Relaxed structures: Fm-3m TiN(100) on Fm-3m RbF(100)

9 cells of TiN(100) on 5 of RbF(100), with [01-1] along [01-3]; the film is strained by −1.6% and −1.6% in the plane and +0.8% along its normal. The learned potential PET-MAD placed the film on the substrate, for up to three pairs of terminations. DFT then relaxed up to 6 Å on each side of the interface, with the rest of the substrate held and the rest of the film rigid, and the same atoms of each slab alone.

The interface (35 F, 54 N, 35 Rb and 54 Ti atoms), relaxed in r2SCAN+rVV10:
178
Lattice="3.9514 7.9028 0 -7.9028 3.9514 0 0 0 44.8" pbc="T T F"
Rb 0 0.001 7.092
F -1.976 1.975 7.145
Rb -3.951 3.952 7.092
Rb 0 3.952 7.092
F -5.927 5.926 7.145
F -1.976 5.927 7.145
F 1.975 5.926 7.145
Rb -3.951 7.904 7.092
Rb 0 7.904 7.092
F -1.976 9.878 7.145
F 0.001 0.005 9.866
Rb -1.966 1.984 9.897
F -3.951 3.956 9.866
F 0.001 3.956 9.866
Rb -5.917 5.936 9.897
Rb -1.966 5.936 9.897
Rb 1.985 5.936 9.897
F -3.951 7.907 9.866
F 0.001 7.907 9.866
Rb -1.966 9.887 9.897
Rb 0 0 12.692
F -1.976 1.976 12.692
Rb -3.951 3.951 12.692
Rb 0 3.951 12.692
F -5.927 5.927 12.692
F -1.976 5.927 12.692
F 1.976 5.927 12.692
Rb -3.951 7.903 12.692
Rb 0 7.903 12.692
F -1.976 9.879 12.692
F 0 0 15.486
Rb -1.976 1.976 15.486
F -3.951 3.951 15.486
F 0 3.951 15.486
Rb -5.927 5.927 15.486
Rb -1.976 5.927 15.486
Rb 1.976 5.927 15.486
F -3.951 7.903 15.486
F 0 7.903 15.486
Rb -1.976 9.879 15.486
Rb 0 0 18.28
F -1.976 1.976 18.28
Rb -3.951 3.951 18.28
Rb 0 3.951 18.28
F -5.927 5.927 18.28
F -1.976 5.927 18.28
F 1.976 5.927 18.28
Rb -3.951 7.903 18.28
Rb 0 7.903 18.28
F -1.976 9.879 18.28
F -0.035 0.02 21.045
Rb -5.928 5.92 21.036
Rb 1.98 5.888 21.028
F -3.918 7.869 21.044
Rb -1.982 9.902 21.028
Rb -1.982 1.936 21.101
F -0.087 3.937 21.127
F -3.866 3.952 21.124
Rb -1.971 5.954 21.102
F 0.001 7.896 21.109
F 1.918 6.02 23.635
F -1.905 9.755 23.633
F -5.922 5.914 23.651
Rb -4.019 7.979 23.929
Rb -3.871 11.748 23.929
Rb 0.141 3.92 24.007
Rb -4.085 3.954 24.003
Rb 0.012 7.893 24.04
F -1.539 1.938 24.824
F -2.405 5.925 24.825
Ti -1.34 1.944 26.946
N 0.67 2.623 26.939
N -4.615 5.234 26.939
Ti -2.604 5.914 26.946
N -3.297 7.897 26.944
N 3.304 7.863 26.943
N -1.972 3.929 26.976
N 1.977 5.233 26.953
N -0.621 6.574 26.963
N 0.628 9.186 26.963
N -1.971 10.527 26.953
Ti -3.949 3.269 27.192
Ti -6.578 4.598 27.17
Ti 0.004 4.589 27.192
Ti -5.269 7.21 27.169
Ti 1.333 7.204 27.18
Ti -1.326 8.556 27.18
Ti -3.948 9.856 27.184
N -1.322 1.967 29.081
N -3.963 3.264 29.139
N -6.556 4.591 29.13
N 0.018 4.593 29.14
N -2.623 5.89 29.081
N -5.292 7.217 29.13
N 1.302 7.204 29.138
N -1.296 8.556 29.138
N -3.948 9.856 29.143
Ti 0.605 2.578 29.18
Ti -1.972 3.929 29.17
Ti -4.549 5.279 29.18
Ti 2.013 5.252 29.201
Ti -0.715 6.562 29.183
Ti -3.281 7.847 29.189
Ti 3.288 7.913 29.189
Ti 0.722 9.197 29.183
Ti -2.006 10.508 29.201
Ti -1.312 1.943 31.242
Ti -3.933 3.276 31.231
Ti -6.6 4.59 31.232
Ti -0.011 4.581 31.231
Ti -2.633 5.913 31.242
Ti -5.247 7.218 31.232
Ti 1.335 7.232 31.234
Ti -1.328 8.527 31.234
Ti -3.948 9.855 31.241
N 0.668 2.617 31.287
N -1.972 3.928 31.287
N -4.613 5.24 31.287
N 1.972 5.242 31.294
N -0.646 6.562 31.288
N -3.291 7.883 31.293
N 3.298 7.877 31.292
N 0.652 9.197 31.288
N -1.965 10.518 31.294
N -1.313 1.951 33.363
Ti 0.661 2.612 33.397
N -3.948 3.269 33.363
Ti -1.973 3.929 33.397
N -6.582 4.586 33.363
N 0.004 4.586 33.363
Ti -4.607 5.246 33.397
Ti 1.979 5.246 33.397
N -2.63 5.903 33.363
Ti -0.656 6.563 33.397
N -5.265 7.22 33.363
N 1.321 7.22 33.363
Ti -3.29 7.881 33.397
Ti 3.296 7.881 33.397
N -1.313 8.537 33.363
Ti 0.661 9.198 33.397
N -3.948 9.854 33.363
Ti -1.973 10.515 33.397
Ti -1.317 1.951 35.483
N 0.661 2.609 35.505
Ti -3.951 3.268 35.483
N -1.973 3.926 35.505
Ti -6.585 4.585 35.483
Ti 0.001 4.585 35.483
N -4.607 5.243 35.505
N 1.978 5.243 35.505
Ti -2.634 5.903 35.483
N -0.656 6.561 35.505
Ti -5.268 7.22 35.483
Ti 1.318 7.22 35.483
N -3.29 7.878 35.505
N 3.295 7.878 35.505
Ti -1.317 8.537 35.483
N 0.661 9.195 35.505
Ti -3.951 9.854 35.483
N -1.973 10.512 35.505
Ti 0.661 2.61 37.502
Ti -1.974 3.927 37.502
Ti -4.608 5.244 37.502
Ti 1.978 5.244 37.502
Ti -0.657 6.561 37.502
Ti -3.291 7.878 37.502
Ti 3.295 7.878 37.502
Ti 0.661 9.195 37.502
Ti -1.974 10.513 37.502
N -1.315 1.952 37.703
N -3.949 3.27 37.703
N -6.583 4.587 37.703
N 0.002 4.587 37.703
N -2.632 5.904 37.703
N -5.266 7.221 37.703
N 1.319 7.221 37.703
N -1.315 8.538 37.703
N -3.949 9.855 37.703

The strained slab of Fm-3m TiN(100) alone (54 N and 54 Ti atoms), relaxed in r2SCAN+rVV10:
108
Lattice="3.9514 7.9028 0 -7.9028 3.9514 0 0 0 24" pbc="T T F"
N 0.664 2.611 6.644
N -1.97 3.928 6.644
N -4.604 5.245 6.644
N 1.981 5.245 6.644
N -0.653 6.562 6.644
N -3.287 7.879 6.644
N 3.298 7.879 6.644
N 0.664 9.197 6.644
N -1.97 10.514 6.644
Ti -1.312 1.952 6.831
Ti -3.946 3.269 6.831
Ti -6.58 4.587 6.831
Ti 0.006 4.587 6.831
Ti -2.629 5.904 6.831
Ti -5.263 7.221 6.831
Ti 1.323 7.221 6.831
Ti -1.312 8.538 6.831
Ti -3.946 9.855 6.831
N -1.312 1.953 8.81
N -3.946 3.269 8.81
N -6.58 4.587 8.81
N 0.006 4.586 8.81
N -2.629 5.904 8.81
N -5.263 7.221 8.81
N 1.323 7.221 8.81
N -1.312 8.538 8.81
N -3.946 9.855 8.81
Ti 0.664 2.61 8.875
Ti -1.97 3.929 8.875
Ti -4.604 5.245 8.875
Ti 1.981 5.245 8.875
Ti -0.653 6.562 8.875
Ti -3.287 7.879 8.875
Ti 3.299 7.88 8.875
Ti 0.664 9.196 8.875
Ti -1.97 10.514 8.875
Ti -1.311 1.952 10.919
Ti -3.946 3.269 10.919
Ti -6.58 4.587 10.919
Ti 0.006 4.587 10.919
Ti -2.629 5.904 10.919
Ti -5.263 7.221 10.919
Ti 1.323 7.221 10.919
Ti -1.311 8.538 10.919
Ti -3.946 9.855 10.919
N 0.664 2.611 10.977
N -1.97 3.928 10.977
N -4.604 5.245 10.977
N 1.981 5.245 10.977
N -0.653 6.562 10.977
N -3.287 7.88 10.977
N 3.299 7.879 10.977
N 0.664 9.197 10.977
N -1.97 10.514 10.977
N -1.311 1.951 13.05
N -3.945 3.268 13.05
N -6.579 4.585 13.05
N 0.006 4.585 13.05
N -2.628 5.902 13.05
N -5.262 7.22 13.05
N 1.324 7.22 13.05
N -1.311 8.537 13.05
N -3.945 9.854 13.05
Ti 0.664 2.611 13.083
Ti -1.97 3.929 13.083
Ti -4.604 5.246 13.083
Ti 1.981 5.246 13.083
Ti -0.653 6.563 13.083
Ti -3.287 7.88 13.083
Ti 3.298 7.88 13.083
Ti 0.664 9.197 13.083
Ti -1.97 10.514 13.083
Ti -1.314 1.951 15.169
N 0.664 2.609 15.192
Ti -3.948 3.268 15.169
N -1.971 3.926 15.192
Ti -6.582 4.585 15.169
Ti 0.003 4.585 15.169
N -4.605 5.243 15.192
N 1.981 5.243 15.192
Ti -2.631 5.902 15.169
N -0.654 6.56 15.192
Ti -5.265 7.219 15.169
Ti 1.32 7.219 15.169
N -3.288 7.877 15.192
N 3.298 7.877 15.192
Ti -1.314 8.536 15.169
N 0.664 9.194 15.192
Ti -3.948 9.854 15.169
N -1.971 10.511 15.192
Ti 0.663 2.609 17.189
Ti -1.971 3.926 17.189
Ti -4.605 5.244 17.189
Ti 1.98 5.244 17.189
Ti -0.654 6.561 17.189
Ti -3.288 7.878 17.189
Ti 3.297 7.878 17.189
Ti 0.663 9.195 17.189
Ti -1.971 10.512 17.189
N -1.312 1.952 17.39
N -3.947 3.269 17.39
N -6.581 4.586 17.39
N 0.005 4.586 17.39
N -2.629 5.903 17.39
N -5.264 7.221 17.39
N 1.322 7.22 17.39
N -1.312 8.538 17.39
N -3.946 9.855 17.39
